Tetragonal Na4Mg2CS2 from first principles

The formula and the starting structure were drawn at random, so another structure may well be more stable.

How was it computed?
The geometry is from PBE (420 eV cutoff) under symmetry constraints. Values from the machine-learned potential PET-OMat-S and r2SCAN follow a separate relaxation.

Computing times, on virtual CPUs of a shared Intel Xeon (Granite Rapids) server
Method | k-points | One run
PBE | 7×7×4 | 15 s on 1 CPU
r2SCAN | 7×7×4 | 28 s on 1 CPU
PET-OMat-S | n/a | under 1 s on 1 CPU
One run is the wall time to compute the 9-atom cell from scratch, at fixed geometry with those k-points, plus any analysis of its bands, orbitals and charges, which differs between methods.

The density of states is a broadened average over interpolated bands, and can be 20% or more from the value at the Fermi level itself. The formation energy's elemental references include diamond-cubic C and the S8 molecule.

Where are the atoms?
data_Na4Mg2CS2
_symmetry_space_group_name_H-M 'P4/mmm'
_symmetry_Int_Tables_number 123
_cell_length_a 4.665
_cell_length_b 4.665
_cell_length_c 8.565
_cell_angle_alpha 90
_cell_angle_beta 90
_cell_angle_gamma 90
loop_
_atom_site_label
_atom_site_fract_x
_atom_site_fract_y
_atom_site_fract_z
C1 0.5 0.5 0
Na1 0.5 0.5 0.3162
Na2 0 0 0.3273
Mg1 0 0.5 0
S1 0 0.5 0.5

What is known of its stability?
At 0 K, PBE finds it unstable against strain.

What does the calculation predict?
Method | Formation energy (eV/atom) | Volume per atom (Å³) | Density of states at E_F (states/eV per atom) | Highest phonon at Γ (cm⁻¹)
PBE | −0.166 | 20.71 | 0.40 | 374
PET-OMat-S | −0.162 | 20.75 | n/a | 370
r2SCAN | −0.276 | 20.34 | 0.37 | 388

It has no band gap in PBE, and the states at the Fermi level are mainly S p.